Relaxed structures: InAs0.75P0.25/In0.375Al0.625As on InP(001)

Each layer is strained to the substrate's lattice, and an alloy is one quasirandom cell.

A superlattice of the two layers (Al15As42In33P6), relaxed in r2SCAN:
96
Lattice="8.3226 0 0 0 8.3226 0 0 0 35.8438" pbc="T T T"
In 0.006 8.252 0.738
In 4.156 8.263 0.723
In 4.197 4.218 0.813
In 8.286 4.228 0.785
As 2.077 4.203 2.336
P 6.245 4.205 2.315
As 2.089 8.278 2.32
As 6.235 8.283 2.296
In 6.243 2.118 3.778
In 2.08 2.075 3.852
In 6.206 6.208 3.883
In 2.125 6.244 3.958
As 4.188 2.084 5.396
As 8.296 2.084 5.398
P 4.192 6.236 5.441
As 8.3 6.239 5.44
In 4.211 8.291 6.946
In 8.274 0.01 6.987
In 4.206 4.189 6.955
In 8.279 4.152 6.994
As 2.09 4.163 8.498
P 6.233 4.163 8.5
As 2.089 8.32 8.495
P 6.233 8.32 8.497
In 6.239 2.078 9.973
In 6.244 6.244 9.982
In 2.082 2.084 10.069
In 2.077 6.238 10.077
As 4.192 2.079 11.59
As 8.291 2.089 11.604
As 4.191 6.242 11.6
As 8.291 6.233 11.613
In 4.175 0.007 13.165
In 8.309 0.001 13.176
In 4.213 4.153 13.163
In 8.265 4.16 13.21
As 2.088 0.009 14.736
As 2.103 4.153 14.696
P 6.214 4.155 14.725
As 6.235 0.009 14.763
In 2.105 2.098 16.307
In 6.216 2.138 16.282
In 2.142 6.225 16.277
In 6.183 6.188 16.254
As 8.316 2.18 17.849
As 8.317 6.143 17.754
P 4.169 6.235 17.836
As 4.169 2.082 17.933
Al 0.002 4.205 19.225
Al 4.161 4.247 19.181
Al 4.169 8.231 19.181
In 8.313 8.283 19.256
As 2.094 4.278 20.556
As 6.229 4.279 20.555
As 2.21 8.209 20.663
As 6.11 8.21 20.68
In 2.134 2.114 22.055
In 6.19 2.12 22.06
Al 2.116 6.209 22.089
Al 6.207 6.205 22.095
As 0.001 6.236 23.397
As 0.002 2.075 23.542
As 4.16 6.123 23.52
As 4.16 2.182 23.687
In 0.001 4.192 25.054
Al 4.16 4.19 25.063
In 0 8.282 25.053
In 4.161 8.278 25.062
As 2.189 4.174 26.533
As 6.134 4.174 26.532
As 2.079 8.318 26.648
As 6.244 8.318 26.647
Al 2.114 2.117 27.934
Al 6.209 2.116 27.935
Al 2.113 6.213 27.925
Al 6.209 6.214 27.926
As 0.001 2.197 29.244
As 0.001 6.125 29.195
As 4.161 6.243 29.321
As 4.16 2.084 29.367
Al 4.162 4.191 30.71
Al 8.322 4.192 30.694
In 0.004 8.297 30.67
Al 4.158 8.296 30.716
As 2.076 4.259 32.056
As 6.247 4.257 32.058
As 6.154 8.232 32.141
As 2.17 8.234 32.157
In 2.089 2.117 33.585
In 6.233 2.104 33.576
Al 2.094 6.215 33.561
Al 6.228 6.223 33.553
As 4.165 6.203 34.932
As 8.319 6.226 34.903
As 4.165 2.111 35.143
As 8.319 2.092 35.132
